Relaxed structures: I-42d MgGeP2(110) on Pm-3m SrTiO3(110)

1 cell of MgGeP2(110) on 2 of SrTiO3(110), with [1-1-1] along [1-11]; the film is strained by +4.2% and −4.0% in the plane and −0.7% along its normal. The learned potential PET-MAD placed the film on the substrate, for up to three pairs of terminations. DFT then relaxed up to 6 Å on each side of the interface, with the rest of the substrate held and the rest of the film rigid, and the same atoms of each slab alone.

The interface (9 Ge, 9 Mg, 42 O, 18 P, 14 Sr and 14 Ti atoms), relaxed in r2SCAN+rVV10:
106
Lattice="3.902 5.5182 0 -3.902 5.5182 0 0 0 50.4" pbc="T T F"
O -1.948 4.438 6.723
O 1.954 4.438 6.723
O 0.002 2.602 7.628
O 0.002 8.12 7.628
Sr 0.001 0.075 7.805
Ti -1.95 3.034 7.752
Ti 1.952 3.034 7.752
Sr 0.002 5.593 7.805
O -1.95 6.721 9.042
O 1.952 6.721 9.042
O -1.952 3.964 9.302
O 1.951 3.964 9.302
O 0 5.502 10.537
Ti -1.949 5.583 10.529
Ti 1.953 5.583 10.529
O 0 11.02 10.537
Sr 0.001 2.793 10.575
Sr 0.001 8.312 10.575
O -1.951 4.139 11.921
O 1.951 4.139 11.921
O -1.951 6.898 11.921
O 1.951 6.898 11.921
Sr 0 0 13.301
Ti -1.951 2.759 13.301
O 0 2.759 13.301
Ti 1.951 2.759 13.301
Sr 0 5.518 13.301
O 0 8.277 13.301
O -1.951 4.139 14.681
O 1.951 4.139 14.681
O -1.951 6.898 14.681
O 1.951 6.898 14.681
O 0 0 16.06
Sr 0 2.759 16.06
Ti -1.951 5.518 16.06
O 0 5.518 16.06
Ti 1.951 5.518 16.06
Sr 0 8.277 16.06
O -1.951 4.139 17.44
O 1.951 4.139 17.44
O -1.951 6.898 17.44
O 1.951 6.898 17.44
Sr 0 0 18.819
Ti -1.951 2.759 18.819
O 0 2.759 18.819
Ti 1.951 2.759 18.819
Sr 0 5.518 18.819
O 0 8.277 18.819
O -1.962 4.173 20.141
O 1.956 4.188 20.117
O -1.963 6.947 20.303
O 1.964 6.942 20.298
Sr 0.009 2.754 21.475
O -0.003 5.514 21.531
Sr 0.017 8.315 21.464
Ti -1.927 5.53 21.617
Ti 1.962 5.503 21.601
O -0.007 10.995 21.592
O 1.885 3.856 22.706
O -1.869 3.876 22.771
O -1.946 6.488 23.249
O 1.918 6.482 23.262
O 0.002 8.226 23.976
O -0.015 2.538 24.14
Ti -1.902 2.7 24.139
Ti -1.863 8.282 24.157
Sr -0.001 5.285 24.456
Sr 0.006 10.903 24.566
O 1.906 4.017 25.462
O -2.003 3.881 25.616
P -0.159 7.071 26.895
P -0.322 1.602 27.181
Mg 1.789 3.125 27.231
Ge 1.631 8.439 27.235
P -2.254 4.45 28.99
Ge -0.21 0.334 29.13
Mg -0.233 5.929 29.102
P 1.817 4.49 29.313
P -0.098 1.687 31.041
Mg -2.15 3.128 31.152
Ge 1.746 3.094 31.176
P -0.305 7.21 31.287
P 1.645 4.458 33.062
Mg -0.206 0.366 33.19
Ge -0.204 5.852 33.188
P -2.056 4.457 33.31
P -0.102 7.215 35.081
Ge -2.153 3.095 35.202
Mg 1.749 3.125 35.203
P -0.304 1.7 35.331
P -2.257 4.458 37.095
Ge -0.204 0.334 37.221
Mg -0.206 5.884 37.223
P 1.846 4.457 37.343
P -0.095 1.68 39.148
Mg -2.158 3.125 39.226
Ge 1.768 3.077 39.217
P -0.292 7.187 39.374
P 1.677 4.47 41.088
Ge -0.214 5.807 41.279
Mg -0.199 0.405 41.378
P -2.095 4.44 41.412
Ge 1.927 8.146 42.823
Mg 1.764 2.826 42.963
P -0.016 6.999 43.277
P -0.251 1.584 43.663

The strained slab of I-42d MgGeP2(110) alone (9 Ge, 9 Mg and 18 P atoms), relaxed in r2SCAN+rVV10:
36
Lattice="3.902 5.5182 0 -3.902 5.5182 0 0 0 30.24" pbc="T T F"
P -0.137 7.074 6.65
P -0.384 1.461 7.06
Mg 1.739 2.818 7.345
Ge 1.572 8.133 7.493
P -2.195 4.43 8.896
Mg -0.168 5.913 8.949
Ge -0.182 0.279 9.049
P 1.839 4.44 9.229
P -0.098 1.644 10.962
Mg -2.133 3.101 11.086
Ge 1.744 3.054 11.104
P -0.298 7.175 11.178
P 1.657 4.434 12.977
Mg -0.193 0.342 13.106
Ge -0.192 5.829 13.104
P -2.044 4.434 13.226
P -0.09 7.191 14.996
Ge -2.141 3.071 15.118
Mg 1.761 3.101 15.119
P -0.292 1.676 15.246
P -2.245 4.434 17.01
Ge -0.192 0.31 17.137
Mg -0.193 5.86 17.138
P 1.858 4.434 17.259
P -0.083 1.656 19.063
Mg -2.146 3.101 19.142
Ge 1.78 3.053 19.133
P -0.28 7.163 19.29
P 1.69 4.446 21.003
Ge -0.202 5.783 21.194
Mg -0.187 0.381 21.293
P -2.083 4.416 21.328
Ge 1.94 8.122 22.738
Mg 1.776 2.803 22.879
P -0.003 6.975 23.193
P -0.239 1.56 23.579
